Relaxed point defects in Sc2O2Se (P-3m1)

Each is one defect in a periodic cell, named by the atoms that it adds and removes. Nearby atoms may have rearranged, and its site needn't be the most stable one. Unless it was free, the lattice is the bulk crystal's, which may come from another functional.

One interstitial H atom (HO24Sc24Se12, charge +1), loosely relaxed in r2SCAN:
61
Lattice="7.1596 0 -6.4507 -3.5798 6.2004 -6.4507 3.5798 6.2004 6.4507" pbc="T T T"
O 5.394 5.145 -8.872
O 1.758 5.154 -8.869
O 3.577 8.273 -8.69
Sc 3.575 4.129 -8.365
Sc 1.662 7.167 -8.353
Sc 5.493 7.157 -8.354
H 3.587 8.264 -7.696
Se 1.794 3.105 -6.457
Se 5.37 3.107 -6.455
Se 3.586 6.192 -6.467
Se 5.377 9.307 -6.467
Se -0.021 6.197 -6.447
Sc 3.578 2.075 -4.556
Sc 7.159 2.072 -4.632
Sc -1.794 5.162 -4.555
Sc 0 8.264 -4.552
Sc 5.368 11.37 -4.551
Sc 1.793 5.164 -4.55
Sc 5.373 5.169 -4.55
Sc 3.581 8.267 -4.543
Sc 7.164 8.272 -4.55
O 0.007 4.132 -4.054
O 1.799 7.228 -4.055
O 5.371 7.243 -4.055
O 3.572 10.329 -4.055
O 5.408 1.059 -4.012
O 3.595 4.134 -4.043
O 7.163 4.092 -4.012
O -1.831 7.256 -4.013
O 7.153 10.346 -4.043
O 0.001 2.068 -2.422
O 3.55 2.059 -2.422
O 1.798 5.161 -2.417
O 5.374 5.202 -2.418
O 8.959 5.199 -2.42
O 0.028 8.248 -2.419
O 3.579 8.266 -2.415
O 7.162 8.275 -2.417
O 1.783 11.366 -2.417
Sc 1.767 1.028 -1.919
Sc 0.019 4.115 -1.918
Sc 3.579 4.139 -1.913
Sc 7.166 4.28 -1.901
Sc 1.812 7.223 -1.909
Sc 5.366 7.258 -1.909
Sc 8.957 7.257 -1.916
Sc 0.006 10.332 -1.914
Sc 3.558 10.318 -1.91
Se 1.794 3.1 -0.003
Se 5.362 3.105 -0.015
Se 0.017 6.184 0.006
Se 3.581 6.194 -0.007
Se 7.167 6.222 0.005
Se 10.736 6.199 -0.004
Se 1.783 9.3 -0.005
Sc 1.801 5.166 1.896
Sc 5.367 5.169 1.9
Sc 3.58 8.267 1.884
O 3.574 4.121 2.408
O 1.788 7.238 2.398
O 5.367 7.229 2.396
